Relaxed structures from a DFT study of these cases:
- a 2-atom Cu cluster on Cu(111)
- a single Cu adatom on Cu(111)
- a 3-atom Cu cluster on Cu(111)
- a 4-atom Cu cluster on Cu(111)
- a 5-atom Cu cluster on Cu(111)
- a 6-atom Cu cluster on Cu(111)

They can include metastable forms and reference structures, such as a clean host or a free molecule. Learned potentials proposed many of the starting structures, and made any amorphous part.

A slab (Cu65), relaxed in r2SCAN+rVV10 with the first 32 atoms held:
65
Lattice="10.0709 0 0 5.0354 8.7217 0 0 0 24.7" pbc="T T F"
Cu 1.259 0.727 2
Cu 3.777 0.727 2
Cu 6.294 0.727 2
Cu 8.812 0.727 2
Cu 2.518 2.907 2
Cu 5.035 2.907 2
Cu 7.553 2.907 2
Cu 10.071 2.907 2
Cu 3.777 5.088 2
Cu 6.294 5.088 2
Cu 8.812 5.088 2
Cu 11.33 5.088 2
Cu 5.035 7.268 2
Cu 7.553 7.268 2
Cu 10.071 7.268 2
Cu 12.589 7.268 2
Cu 2.518 1.454 4.056
Cu 5.035 1.454 4.056
Cu 7.553 1.454 4.056
Cu 10.071 1.454 4.056
Cu 3.777 3.634 4.056
Cu 6.294 3.634 4.056
Cu 8.812 3.634 4.056
Cu 11.33 3.634 4.056
Cu 5.035 5.814 4.056
Cu 7.553 5.814 4.056
Cu 10.071 5.814 4.056
Cu 12.589 5.814 4.056
Cu 6.294 7.995 4.056
Cu 8.812 7.995 4.056
Cu 11.33 7.995 4.056
Cu 13.848 7.995 4.056
Cu 0.01 0.009 6.086
Cu 2.53 0.007 6.084
Cu 5.051 0.008 6.087
Cu 7.565 0.007 6.076
Cu 1.268 2.188 6.095
Cu 3.793 2.188 6.096
Cu 6.307 2.186 6.076
Cu 8.824 2.187 6.076
Cu 2.53 4.367 6.089
Cu 5.049 4.364 6.096
Cu 7.566 4.364 6.086
Cu 10.083 4.364 6.095
Cu 6.307 6.548 6.084
Cu 8.825 6.548 6.084
Cu 3.787 6.551 6.095
Cu 11.345 6.551 6.095
Cu 1.279 0.732 8.117
Cu 3.782 0.732 8.117
Cu 6.281 0.719 8.109
Cu 8.851 0.719 8.108
Cu 2.53 2.916 8.122
Cu 5.056 2.91 8.141
Cu 7.566 2.944 8.109
Cu 10.076 2.909 8.141
Cu 3.788 5.094 8.122
Cu 6.306 5.102 8.117
Cu 8.827 5.102 8.117
Cu 11.344 5.094 8.122
Cu 5.054 7.27 8.117
Cu 7.566 7.275 8.116
Cu 10.078 7.27 8.117
Cu 12.601 7.284 8.141
Cu 7.567 1.46 9.93

A slab (Cu65), relaxed in r2SCAN+rVV10 with the first 32 atoms held:
65
Lattice="10.0709 0 0 5.0354 8.7217 0 0 0 24.7" pbc="T T F"
Cu 1.259 0.727 2
Cu 3.777 0.727 2
Cu 6.294 0.727 2
Cu 8.812 0.727 2
Cu 2.518 2.907 2
Cu 5.035 2.907 2
Cu 7.553 2.907 2
Cu 10.071 2.907 2
Cu 3.777 5.088 2
Cu 6.294 5.088 2
Cu 8.812 5.088 2
Cu 11.33 5.088 2
Cu 5.035 7.268 2
Cu 7.553 7.268 2
Cu 10.071 7.268 2
Cu 12.589 7.268 2
Cu 2.518 1.454 4.056
Cu 5.035 1.454 4.056
Cu 7.553 1.454 4.056
Cu 10.071 1.454 4.056
Cu 3.777 3.634 4.056
Cu 6.294 3.634 4.056
Cu 8.812 3.634 4.056
Cu 11.33 3.634 4.056
Cu 5.035 5.814 4.056
Cu 7.553 5.814 4.056
Cu 10.071 5.814 4.056
Cu 12.589 5.814 4.056
Cu 6.294 7.995 4.056
Cu 8.812 7.995 4.056
Cu 11.33 7.995 4.056
Cu 13.848 7.995 4.056
Cu 0.013 0.003 6.094
Cu 2.529 0.007 6.086
Cu 5.048 0.008 6.089
Cu 7.567 0.007 6.086
Cu 1.275 2.189 6.094
Cu 3.789 2.191 6.088
Cu 6.307 2.191 6.088
Cu 8.821 2.189 6.094
Cu 2.534 4.366 6.088
Cu 5.048 4.367 6.065
Cu 7.562 4.366 6.088
Cu 10.084 4.366 6.086
Cu 3.792 6.546 6.088
Cu 6.304 6.545 6.088
Cu 8.823 6.547 6.089
Cu 11.344 6.547 6.089
Cu 1.272 0.734 8.12
Cu 3.787 0.727 8.117
Cu 6.31 0.728 8.117
Cu 8.825 0.734 8.12
Cu 2.536 2.917 8.141
Cu 5.048 2.887 8.111
Cu 7.561 2.917 8.14
Cu 10.084 2.914 8.12
Cu 3.766 5.108 8.111
Cu 6.33 5.108 8.112
Cu 8.831 5.095 8.117
Cu 11.336 5.095 8.117
Cu 5.048 7.269 8.14
Cu 7.57 7.28 8.117
Cu 10.084 7.275 8.12
Cu 12.598 7.28 8.117
Cu 5.048 4.367 9.94

A slab (Cu65), relaxed in RPBE with the first 32 atoms held:
65
Lattice="10.3891 0 0 5.1946 8.9972 0 0 0 25.4805" pbc="T T F"
Cu 1.299 0.75 2.063
Cu 3.896 0.75 2.063
Cu 6.493 0.75 2.063
Cu 9.091 0.75 2.063
Cu 2.598 2.999 2.063
Cu 5.194 2.999 2.063
Cu 7.792 2.999 2.063
Cu 10.389 2.999 2.063
Cu 3.896 5.249 2.063
Cu 6.493 5.249 2.063
Cu 9.091 5.249 2.063
Cu 11.688 5.249 2.063
Cu 5.194 7.498 2.063
Cu 7.792 7.498 2.063
Cu 10.389 7.498 2.063
Cu 12.987 7.498 2.063
Cu 2.598 1.5 4.184
Cu 5.194 1.5 4.184
Cu 7.792 1.5 4.184
Cu 10.389 1.5 4.184
Cu 3.896 3.749 4.184
Cu 6.493 3.749 4.184
Cu 9.091 3.749 4.184
Cu 11.688 3.749 4.184
Cu 5.194 5.998 4.184
Cu 7.792 5.998 4.184
Cu 10.389 5.998 4.184
Cu 12.987 5.998 4.184
Cu 6.493 8.248 4.184
Cu 9.091 8.248 4.184
Cu 11.688 8.248 4.184
Cu 14.286 8.248 4.184
Cu 0.01 0.009 6.272
Cu 2.61 0.007 6.27
Cu 5.21 0.009 6.273
Cu 7.804 0.007 6.262
Cu 1.308 2.257 6.282
Cu 3.913 2.257 6.282
Cu 6.506 2.256 6.262
Cu 9.103 2.256 6.262
Cu 2.611 4.505 6.276
Cu 5.209 4.502 6.282
Cu 7.805 4.502 6.272
Cu 10.401 4.501 6.282
Cu 3.906 6.758 6.282
Cu 6.506 6.755 6.27
Cu 9.104 6.754 6.27
Cu 11.704 6.758 6.282
Cu 6.48 0.741 8.357
Cu 9.131 0.741 8.356
Cu 1.319 0.755 8.366
Cu 3.902 0.755 8.366
Cu 2.61 3.008 8.371
Cu 5.216 3.002 8.391
Cu 7.805 3.037 8.357
Cu 10.394 3.001 8.39
Cu 3.908 5.255 8.37
Cu 6.505 5.263 8.366
Cu 9.106 5.263 8.366
Cu 11.702 5.255 8.371
Cu 5.214 7.5 8.366
Cu 7.805 7.505 8.364
Cu 10.397 7.499 8.366
Cu 13 7.514 8.39
Cu 7.806 1.506 10.236

A slab (Cu65), relaxed in PBEsol with the first 32 atoms held:
65
Lattice="10.08 0 0 5.04 8.7295 0 0 0 24.7222" pbc="T T F"
Cu 1.26 0.728 2.002
Cu 3.78 0.728 2.002
Cu 6.3 0.728 2.002
Cu 8.82 0.728 2.002
Cu 2.52 2.91 2.002
Cu 5.04 2.91 2.002
Cu 7.56 2.91 2.002
Cu 10.08 2.91 2.002
Cu 3.78 5.093 2.002
Cu 6.3 5.093 2.002
Cu 8.82 5.093 2.002
Cu 11.34 5.093 2.002
Cu 5.04 7.275 2.002
Cu 7.56 7.275 2.002
Cu 10.08 7.275 2.002
Cu 12.6 7.275 2.002
Cu 2.52 1.455 4.06
Cu 5.04 1.455 4.06
Cu 7.56 1.455 4.06
Cu 10.08 1.455 4.06
Cu 3.78 3.637 4.06
Cu 6.3 3.637 4.06
Cu 8.82 3.637 4.06
Cu 11.34 3.637 4.06
Cu 5.04 5.819 4.06
Cu 7.56 5.819 4.06
Cu 10.08 5.819 4.06
Cu 12.6 5.819 4.06
Cu 6.3 8.002 4.06
Cu 8.82 8.002 4.06
Cu 11.34 8.002 4.06
Cu 13.861 8.002 4.06
Cu 0.01 0.009 6.091
Cu 2.533 0.007 6.089
Cu 5.055 0.008 6.092
Cu 7.572 0.007 6.081
Cu 1.269 2.19 6.1
Cu 3.797 2.19 6.101
Cu 6.313 2.188 6.081
Cu 8.832 2.189 6.081
Cu 2.533 4.371 6.094
Cu 5.054 4.368 6.101
Cu 7.573 4.368 6.091
Cu 10.092 4.367 6.1
Cu 3.79 6.557 6.1
Cu 6.312 6.554 6.089
Cu 8.833 6.553 6.089
Cu 11.356 6.557 6.1
Cu 1.28 0.732 8.123
Cu 3.786 0.732 8.124
Cu 6.287 0.719 8.115
Cu 8.859 0.719 8.114
Cu 2.533 2.918 8.128
Cu 5.061 2.912 8.148
Cu 7.573 2.947 8.115
Cu 10.085 2.912 8.147
Cu 3.791 5.098 8.128
Cu 6.311 5.106 8.123
Cu 8.835 5.106 8.123
Cu 11.354 5.098 8.128
Cu 5.058 7.277 8.123
Cu 7.573 7.282 8.122
Cu 10.088 7.276 8.124
Cu 12.613 7.29 8.148
Cu 7.574 1.461 9.938

A slab (Cu66), relaxed in r2SCAN+rVV10 with the first 32 atoms held:
66
Lattice="10.0709 0 0 5.0354 8.7217 0 0 0 24.7" pbc="T T F"
Cu 1.259 0.727 2
Cu 3.777 0.727 2
Cu 6.294 0.727 2
Cu 8.812 0.727 2
Cu 2.518 2.907 2
Cu 5.035 2.907 2
Cu 7.553 2.907 2
Cu 10.071 2.907 2
Cu 3.777 5.088 2
Cu 6.294 5.088 2
Cu 8.812 5.088 2
Cu 11.33 5.088 2
Cu 5.035 7.268 2
Cu 7.553 7.268 2
Cu 10.071 7.268 2
Cu 12.589 7.268 2
Cu 2.518 1.454 4.056
Cu 5.035 1.454 4.056
Cu 7.553 1.454 4.056
Cu 10.071 1.454 4.056
Cu 3.777 3.634 4.056
Cu 6.294 3.634 4.056
Cu 8.812 3.634 4.056
Cu 11.33 3.634 4.056
Cu 5.035 5.814 4.056
Cu 7.553 5.814 4.056
Cu 10.071 5.814 4.056
Cu 12.589 5.814 4.056
Cu 6.294 7.995 4.056
Cu 8.812 7.995 4.056
Cu 11.33 7.995 4.056
Cu 13.848 7.995 4.056
Cu 0.011 0.005 6.084
Cu 2.526 0.009 6.096
Cu 5.051 0.005 6.1
Cu 7.565 0.007 6.077
Cu 1.273 2.187 6.101
Cu 3.786 2.19 6.096
Cu 6.306 2.186 6.088
Cu 8.825 2.188 6.08
Cu 2.53 4.37 6.084
Cu 5.045 4.37 6.089
Cu 7.567 4.367 6.079
Cu 10.083 4.366 6.08
Cu 3.789 6.548 6.072
Cu 6.303 6.549 6.088
Cu 8.825 6.549 6.088
Cu 11.341 6.548 6.077
Cu 1.264 0.731 8.143
Cu 3.785 0.736 8.121
Cu 6.308 0.744 8.133
Cu 8.828 0.768 8.108
Cu 2.529 2.922 8.144
Cu 5.053 2.907 8.119
Cu 7.565 2.921 8.113
Cu 10.078 2.917 8.118
Cu 3.814 5.074 8.12
Cu 6.32 5.087 8.11
Cu 8.819 5.092 8.113
Cu 11.315 5.075 8.109
Cu 5.078 7.264 8.12
Cu 7.574 7.275 8.118
Cu 10.075 7.27 8.133
Cu 12.569 7.294 8.078
Cu 12.612 5.867 9.958
Cu 13.825 7.971 9.958

A slab (Cu66), relaxed in r2SCAN+rVV10 with the first 32 atoms held:
66
Lattice="10.0709 0 0 5.0354 8.7217 0 0 0 24.7" pbc="T T F"
Cu 1.259 0.727 2
Cu 3.777 0.727 2
Cu 6.294 0.727 2
Cu 8.812 0.727 2
Cu 2.518 2.907 2
Cu 5.035 2.907 2
Cu 7.553 2.907 2
Cu 10.071 2.907 2
Cu 3.777 5.088 2
Cu 6.294 5.088 2
Cu 8.812 5.088 2
Cu 11.33 5.088 2
Cu 5.035 7.268 2
Cu 7.553 7.268 2
Cu 10.071 7.268 2
Cu 12.589 7.268 2
Cu 2.518 1.454 4.056
Cu 5.035 1.454 4.056
Cu 7.553 1.454 4.056
Cu 10.071 1.454 4.056
Cu 3.777 3.634 4.056
Cu 6.294 3.634 4.056
Cu 8.812 3.634 4.056
Cu 11.33 3.634 4.056
Cu 5.035 5.814 4.056
Cu 7.553 5.814 4.056
Cu 10.071 5.814 4.056
Cu 12.589 5.814 4.056
Cu 6.294 7.995 4.056
Cu 8.812 7.995 4.056
Cu 11.33 7.995 4.056
Cu 13.848 7.995 4.056
Cu 0.013 0.005 6.089
Cu 2.528 0.009 6.072
Cu 5.049 0.006 6.084
Cu 7.564 0.007 6.089
Cu 1.275 2.184 6.091
Cu 3.785 2.186 6.072
Cu 6.303 2.186 6.087
Cu 8.824 2.186 6.087
Cu 2.531 4.367 6.089
Cu 5.044 4.368 6.084
Cu 7.563 4.369 6.091
Cu 10.085 4.368 6.087
Cu 3.792 6.546 6.098
Cu 6.304 6.55 6.084
Cu 11.341 6.549 6.089
Cu 8.824 6.552 6.087
Cu 1.241 0.741 8.121
Cu 3.817 0.717 8.082
Cu 6.314 0.737 8.13
Cu 8.816 0.734 8.117
Cu 2.509 2.936 8.121
Cu 5.072 2.935 8.113
Cu 7.569 2.916 8.116
Cu 10.071 2.921 8.113
Cu 3.789 5.091 8.141
Cu 6.307 5.094 8.116
Cu 8.825 5.09 8.116
Cu 11.338 5.102 8.116
Cu 7.559 7.243 8.113
Cu 5.051 7.276 8.141
Cu 10.084 7.267 8.13
Cu 12.602 7.275 8.119
Cu 2.562 0.04 9.967
Cu 3.775 2.141 9.968

A slab (Cu66), relaxed in r2SCAN+rVV10 with the first 32 atoms held:
66
Lattice="10.0709 0 0 5.0354 8.7217 0 0 0 24.7" pbc="T T F"
Cu 1.259 0.727 2
Cu 3.777 0.727 2
Cu 6.294 0.727 2
Cu 8.812 0.727 2
Cu 2.518 2.907 2
Cu 5.035 2.907 2
Cu 7.553 2.907 2
Cu 10.071 2.907 2
Cu 3.777 5.088 2
Cu 6.294 5.088 2
Cu 8.812 5.088 2
Cu 11.33 5.088 2
Cu 5.035 7.268 2
Cu 7.553 7.268 2
Cu 10.071 7.268 2
Cu 12.589 7.268 2
Cu 2.518 1.454 4.056
Cu 5.035 1.454 4.056
Cu 7.553 1.454 4.056
Cu 10.071 1.454 4.056
Cu 3.777 3.634 4.056
Cu 6.294 3.634 4.056
Cu 8.812 3.634 4.056
Cu 11.33 3.634 4.056
Cu 5.035 5.814 4.056
Cu 7.553 5.814 4.056
Cu 10.071 5.814 4.056
Cu 12.589 5.814 4.056
Cu 6.294 7.995 4.056
Cu 8.812 7.995 4.056
Cu 11.33 7.995 4.056
Cu 13.848 7.995 4.056
Cu 2.521 -0.001 6.073
Cu 1.262 2.182 6.085
Cu 3.775 2.18 6.09
Cu 6.293 2.182 6.087
Cu 8.815 2.182 6.091
Cu 5.037 4.362 6.089
Cu 7.554 4.365 6.089
Cu 10.074 4.363 6.086
Cu 12.586 4.359 6.099
Cu 3.779 6.542 6.09
Cu 6.293 6.541 6.085
Cu 8.813 6.545 6.072
Cu 11.33 6.54 6.088
Cu 5.039 8.72 6.088
Cu 10.067 8.72 6.091
Cu 12.589 8.72 6.087
Cu 1.234 0.749 8.113
Cu 3.799 0.748 8.123
Cu 6.307 0.734 8.113
Cu 8.808 0.729 8.117
Cu 2.517 2.903 8.143
Cu 5.04 2.914 8.118
Cu 7.553 2.904 8.117
Cu 10.071 2.908 8.118
Cu 3.776 5.087 8.12
Cu 6.292 5.079 8.131
Cu 8.818 5.059 8.116
Cu 11.327 5.089 8.142
Cu 5.029 7.272 8.133
Cu 7.525 7.25 8.084
Cu 10.103 7.276 8.117
Cu 12.598 7.269 8.117
Cu 8.791 6.588 9.968
Cu 7.559 8.679 9.967

A slab (Cu66), relaxed in RPBE with the first 32 atoms held:
66
Lattice="10.3891 0 0 5.1946 8.9972 0 0 0 25.4805" pbc="T T F"
Cu 1.299 0.75 2.063
Cu 3.896 0.75 2.063
Cu 6.493 0.75 2.063
Cu 9.091 0.75 2.063
Cu 2.598 2.999 2.063
Cu 5.194 2.999 2.063
Cu 7.792 2.999 2.063
Cu 10.389 2.999 2.063
Cu 3.896 5.249 2.063
Cu 6.493 5.249 2.063
Cu 9.091 5.249 2.063
Cu 11.688 5.249 2.063
Cu 5.194 7.498 2.063
Cu 7.792 7.498 2.063
Cu 10.389 7.498 2.063
Cu 12.987 7.498 2.063
Cu 2.598 1.5 4.184
Cu 5.194 1.5 4.184
Cu 7.792 1.5 4.184
Cu 10.389 1.5 4.184
Cu 3.896 3.749 4.184
Cu 6.493 3.749 4.184
Cu 9.091 3.749 4.184
Cu 11.688 3.749 4.184
Cu 5.194 5.998 4.184
Cu 7.792 5.998 4.184
Cu 10.389 5.998 4.184
Cu 12.987 5.998 4.184
Cu 6.493 8.248 4.184
Cu 9.091 8.248 4.184
Cu 11.688 8.248 4.184
Cu 14.286 8.248 4.184
Cu 0.011 0.005 6.27
Cu 2.606 0.009 6.282
Cu 5.211 0.006 6.286
Cu 7.804 0.008 6.262
Cu 1.313 2.256 6.288
Cu 3.905 2.259 6.282
Cu 6.506 2.255 6.274
Cu 9.104 2.257 6.266
Cu 2.61 4.508 6.27
Cu 5.205 4.508 6.275
Cu 7.806 4.505 6.265
Cu 10.402 4.504 6.266
Cu 3.908 6.755 6.257
Cu 6.502 6.756 6.275
Cu 9.104 6.756 6.274
Cu 11.699 6.755 6.263
Cu 12.966 7.524 8.325
Cu 1.304 0.754 8.393
Cu 3.904 0.76 8.369
Cu 6.507 0.767 8.382
Cu 9.107 0.792 8.357
Cu 2.609 3.014 8.393
Cu 5.213 2.999 8.367
Cu 7.804 3.013 8.361
Cu 10.397 3.009 8.366
Cu 3.935 5.234 8.368
Cu 6.52 5.248 8.358
Cu 11.672 5.235 8.357
Cu 9.097 5.253 8.361
Cu 5.239 7.493 8.368
Cu 7.813 7.504 8.367
Cu 10.393 7.499 8.382
Cu 13.01 6.053 10.264
Cu 14.262 8.223 10.264

A slab (Cu66), relaxed in PBEsol with the first 32 atoms held:
66
Lattice="10.08 0 0 5.04 8.7295 0 0 0 24.7222" pbc="T T F"
Cu 1.26 0.728 2.002
Cu 3.78 0.728 2.002
Cu 6.3 0.728 2.002
Cu 8.82 0.728 2.002
Cu 2.52 2.91 2.002
Cu 5.04 2.91 2.002
Cu 7.56 2.91 2.002
Cu 10.08 2.91 2.002
Cu 3.78 5.093 2.002
Cu 6.3 5.093 2.002
Cu 8.82 5.093 2.002
Cu 11.34 5.093 2.002
Cu 5.04 7.275 2.002
Cu 7.56 7.275 2.002
Cu 10.08 7.275 2.002
Cu 12.6 7.275 2.002
Cu 2.52 1.455 4.06
Cu 5.04 1.455 4.06
Cu 7.56 1.455 4.06
Cu 10.08 1.455 4.06
Cu 3.78 3.637 4.06
Cu 6.3 3.637 4.06
Cu 8.82 3.637 4.06
Cu 11.34 3.637 4.06
Cu 5.04 5.819 4.06
Cu 7.56 5.819 4.06
Cu 10.08 5.819 4.06
Cu 12.6 5.819 4.06
Cu 6.3 8.002 4.06
Cu 8.82 8.002 4.06
Cu 11.34 8.002 4.06
Cu 13.861 8.002 4.06
Cu 0.011 0.005 6.089
Cu 2.529 0.009 6.1
Cu 5.055 0.005 6.105
Cu 7.572 0.007 6.081
Cu 1.274 2.188 6.106
Cu 3.789 2.192 6.101
Cu 6.312 2.188 6.093
Cu 8.834 2.19 6.085
Cu 2.533 4.373 6.089
Cu 5.05 4.374 6.094
Cu 7.573 4.371 6.084
Cu 10.092 4.37 6.085
Cu 3.792 6.554 6.077
Cu 6.309 6.555 6.093
Cu 8.833 6.555 6.093
Cu 11.351 6.554 6.082
Cu 1.265 0.732 8.15
Cu 3.788 0.737 8.127
Cu 6.313 0.744 8.139
Cu 8.836 0.768 8.115
Cu 2.531 2.924 8.15
Cu 5.057 2.91 8.125
Cu 7.572 2.924 8.119
Cu 10.087 2.92 8.124
Cu 3.818 5.078 8.126
Cu 6.326 5.092 8.116
Cu 8.827 5.096 8.119
Cu 11.325 5.079 8.115
Cu 5.083 7.27 8.126
Cu 7.581 7.281 8.124
Cu 10.084 7.276 8.139
Cu 12.58 7.3 8.084
Cu 12.623 5.873 9.966
Cu 13.838 7.979 9.966

A slab (Cu67), relaxed in r2SCAN+rVV10 with the first 32 atoms held:
67
Lattice="10.0709 0 0 5.0354 8.7217 0 0 0 24.7" pbc="T T F"
Cu 1.259 0.727 2
Cu 3.777 0.727 2
Cu 6.294 0.727 2
Cu 8.812 0.727 2
Cu 2.518 2.907 2
Cu 5.035 2.907 2
Cu 7.553 2.907 2
Cu 10.071 2.907 2
Cu 3.777 5.088 2
Cu 6.294 5.088 2
Cu 8.812 5.088 2
Cu 11.33 5.088 2
Cu 5.035 7.268 2
Cu 7.553 7.268 2
Cu 10.071 7.268 2
Cu 12.589 7.268 2
Cu 2.518 1.454 4.056
Cu 5.035 1.454 4.056
Cu 7.553 1.454 4.056
Cu 10.071 1.454 4.056
Cu 3.777 3.634 4.056
Cu 6.294 3.634 4.056
Cu 8.812 3.634 4.056
Cu 11.33 3.634 4.056
Cu 5.035 5.814 4.056
Cu 7.553 5.814 4.056
Cu 10.071 5.814 4.056
Cu 12.589 5.814 4.056
Cu 6.294 7.995 4.056
Cu 8.812 7.995 4.056
Cu 11.33 7.995 4.056
Cu 13.848 7.995 4.056
Cu 0.013 0.009 6.081
Cu 2.527 0.005 6.102
Cu 5.054 0.005 6.102
Cu 7.567 0.009 6.08
Cu 1.274 2.187 6.096
Cu 3.79 2.193 6.103
Cu 6.307 2.187 6.095
Cu 8.826 2.189 6.08
Cu 2.529 4.367 6.081
Cu 5.051 4.367 6.081
Cu 7.568 4.367 6.08
Cu 10.082 4.367 6.08
Cu 3.789 6.548 6.076
Cu 6.309 6.547 6.081
Cu 8.826 6.55 6.096
Cu 11.341 6.547 6.081
Cu 1.27 0.744 8.142
Cu 3.791 0.734 8.12
Cu 6.311 0.744 8.142
Cu 8.826 0.769 8.117
Cu 2.522 2.911 8.142
Cu 5.059 2.912 8.142
Cu 7.572 2.917 8.117
Cu 10.079 2.917 8.117
Cu 3.79 5.042 8.091
Cu 6.338 5.077 8.117
Cu 8.826 5.089 8.117
Cu 11.313 5.077 8.116
Cu 5.094 7.301 8.091
Cu 7.574 7.268 8.141
Cu 10.077 7.268 8.142
Cu 12.557 7.301 8.091
Cu 5.01 5.843 9.983
Cu 12.64 5.844 9.982
Cu 13.86 7.957 9.983

A slab (Cu67), relaxed in r2SCAN+rVV10 with the first 32 atoms held:
67
Lattice="10.0709 0 0 5.0354 8.7217 0 0 0 24.7" pbc="T T F"
Cu 1.259 0.727 2
Cu 3.777 0.727 2
Cu 6.294 0.727 2
Cu 8.812 0.727 2
Cu 2.518 2.907 2
Cu 5.035 2.907 2
Cu 7.553 2.907 2
Cu 10.071 2.907 2
Cu 3.777 5.088 2
Cu 6.294 5.088 2
Cu 8.812 5.088 2
Cu 11.33 5.088 2
Cu 5.035 7.268 2
Cu 7.553 7.268 2
Cu 10.071 7.268 2
Cu 12.589 7.268 2
Cu 2.518 1.454 4.056
Cu 5.035 1.454 4.056
Cu 7.553 1.454 4.056
Cu 10.071 1.454 4.056
Cu 3.777 3.634 4.056
Cu 6.294 3.634 4.056
Cu 8.812 3.634 4.056
Cu 11.33 3.634 4.056
Cu 5.035 5.814 4.056
Cu 7.553 5.814 4.056
Cu 10.071 5.814 4.056
Cu 12.589 5.814 4.056
Cu 6.294 7.995 4.056
Cu 8.812 7.995 4.056
Cu 11.33 7.995 4.056
Cu 13.848 7.995 4.056
Cu 0.016 0.004 6.081
Cu 2.526 0.004 6.081
Cu 5.046 0.005 6.087
Cu 7.568 0.005 6.088
Cu 1.272 2.193 6.082
Cu 3.787 2.186 6.087
Cu 6.308 2.187 6.095
Cu 8.828 2.186 6.087
Cu 2.534 4.366 6.096
Cu 5.048 4.37 6.088
Cu 7.567 4.371 6.087
Cu 10.081 4.366 6.096
Cu 3.784 6.545 6.083
Cu 8.83 6.545 6.082
Cu 6.307 6.552 6.081
Cu 11.343 6.552 6.096
Cu 6.308 0.736 8.118
Cu 1.272 0.785 8.095
Cu 3.819 0.751 8.124
Cu 8.796 0.751 8.125
Cu 2.538 2.919 8.138
Cu 5.051 2.913 8.118
Cu 7.565 2.913 8.118
Cu 10.077 2.919 8.138
Cu 3.789 5.086 8.138
Cu 6.308 5.061 8.125
Cu 8.826 5.086 8.138
Cu 11.343 5.095 8.118
Cu 5.004 7.249 8.096
Cu 7.61 7.25 8.095
Cu 10.092 7.279 8.138
Cu 12.594 7.279 8.138
Cu 6.308 6.595 9.995
Cu 5.09 8.706 9.995
Cu 7.526 8.705 9.994

A slab (Cu67), relaxed in r2SCAN+rVV10 with the first 32 atoms held:
67
Lattice="10.0709 0 0 5.0354 8.7217 0 0 0 24.7" pbc="T T F"
Cu 1.259 0.727 2
Cu 3.777 0.727 2
Cu 6.294 0.727 2
Cu 8.812 0.727 2
Cu 2.518 2.907 2
Cu 5.035 2.907 2
Cu 7.553 2.907 2
Cu 10.071 2.907 2
Cu 3.777 5.088 2
Cu 6.294 5.088 2
Cu 8.812 5.088 2
Cu 11.33 5.088 2
Cu 5.035 7.268 2
Cu 7.553 7.268 2
Cu 10.071 7.268 2
Cu 12.589 7.268 2
Cu 2.518 1.454 4.056
Cu 5.035 1.454 4.056
Cu 7.553 1.454 4.056
Cu 10.071 1.454 4.056
Cu 3.777 3.634 4.056
Cu 6.294 3.634 4.056
Cu 8.812 3.634 4.056
Cu 11.33 3.634 4.056
Cu 5.035 5.814 4.056
Cu 7.553 5.814 4.056
Cu 10.071 5.814 4.056
Cu 12.589 5.814 4.056
Cu 6.294 7.995 4.056
Cu 8.812 7.995 4.056
Cu 11.33 7.995 4.056
Cu 13.848 7.995 4.056
Cu 2.521 0.001 6.082
Cu 5.034 0.001 6.082
Cu 1.262 2.181 6.082
Cu 3.777 2.183 6.104
Cu 6.293 2.181 6.082
Cu 8.813 2.184 6.073
Cu 2.518 4.356 6.097
Cu 5.036 4.357 6.097
Cu 7.553 4.36 6.089
Cu 10.073 4.36 6.089
Cu 6.294 6.542 6.09
Cu 8.813 6.544 6.081
Cu 11.332 6.542 6.09
Cu 13.848 6.545 6.1
Cu 5.041 8.719 6.074
Cu 12.585 8.719 6.073
Cu 1.286 0.719 8.117
Cu 3.778 0.722 8.122
Cu 6.269 0.72 8.117
Cu 8.813 0.694 8.065
Cu 5.043 2.901 8.15
Cu 7.544 2.929 8.116
Cu 10.081 2.929 8.116
Cu 3.777 5.085 8.124
Cu 6.292 5.095 8.122
Cu 8.813 5.099 8.11
Cu 11.334 5.095 8.122
Cu 5.045 7.269 8.133
Cu 7.559 7.266 8.117
Cu 10.067 7.266 8.117
Cu 12.581 7.27 8.133
Cu 2.511 2.901 8.151
Cu 7.599 1.427 9.994
Cu 10.03 1.428 9.994
Cu 8.814 1.602 11.95

A slab (Cu67), relaxed in r2SCAN+rVV10 with the first 32 atoms held:
67
Lattice="10.0709 0 0 5.0354 8.7217 0 0 0 24.7" pbc="T T F"
Cu 1.259 0.727 2
Cu 3.777 0.727 2
Cu 6.294 0.727 2
Cu 8.812 0.727 2
Cu 2.518 2.907 2
Cu 5.035 2.907 2
Cu 7.553 2.907 2
Cu 10.071 2.907 2
Cu 3.777 5.088 2
Cu 6.294 5.088 2
Cu 8.812 5.088 2
Cu 11.33 5.088 2
Cu 5.035 7.268 2
Cu 7.553 7.268 2
Cu 10.071 7.268 2
Cu 12.589 7.268 2
Cu 2.518 1.454 4.056
Cu 5.035 1.454 4.056
Cu 7.553 1.454 4.056
Cu 10.071 1.454 4.056
Cu 3.777 3.634 4.056
Cu 6.294 3.634 4.056
Cu 8.812 3.634 4.056
Cu 11.33 3.634 4.056
Cu 5.035 5.814 4.056
Cu 7.553 5.814 4.056
Cu 10.071 5.814 4.056
Cu 12.589 5.814 4.056
Cu 6.294 7.995 4.056
Cu 8.812 7.995 4.056
Cu 11.33 7.995 4.056
Cu 13.848 7.995 4.056
Cu 5.036 0.007 6.079
Cu 1.26 2.181 6.089
Cu 3.777 2.179 6.091
Cu 6.294 2.178 6.091
Cu 8.811 2.181 6.089
Cu 2.521 4.361 6.087
Cu 5.036 4.367 6.104
Cu 7.55 4.36 6.086
Cu 10.071 4.365 6.092
Cu 3.779 6.539 6.084
Cu 6.293 6.539 6.083
Cu 8.81 6.539 6.072
Cu 11.332 6.539 6.072
Cu 5.036 8.719 6.093
Cu 7.554 8.72 6.088
Cu 12.589 8.72 6.088
Cu 1.256 0.728 8.122
Cu 3.771 0.728 8.133
Cu 6.301 0.727 8.133
Cu 8.815 0.728 8.121
Cu 2.521 2.902 8.119
Cu 5.035 2.907 8.121
Cu 7.55 2.901 8.119
Cu 10.071 2.899 8.113
Cu 3.774 5.092 8.148
Cu 6.298 5.092 8.148
Cu 8.799 5.069 8.12
Cu 11.343 5.07 8.122
Cu 5.036 7.269 8.119
Cu 7.529 7.272 8.121
Cu 10.07 7.295 8.066
Cu 12.614 7.272 8.121
Cu 8.858 6.568 10.005
Cu 11.284 6.574 10.006
Cu 10.071 6.418 11.965
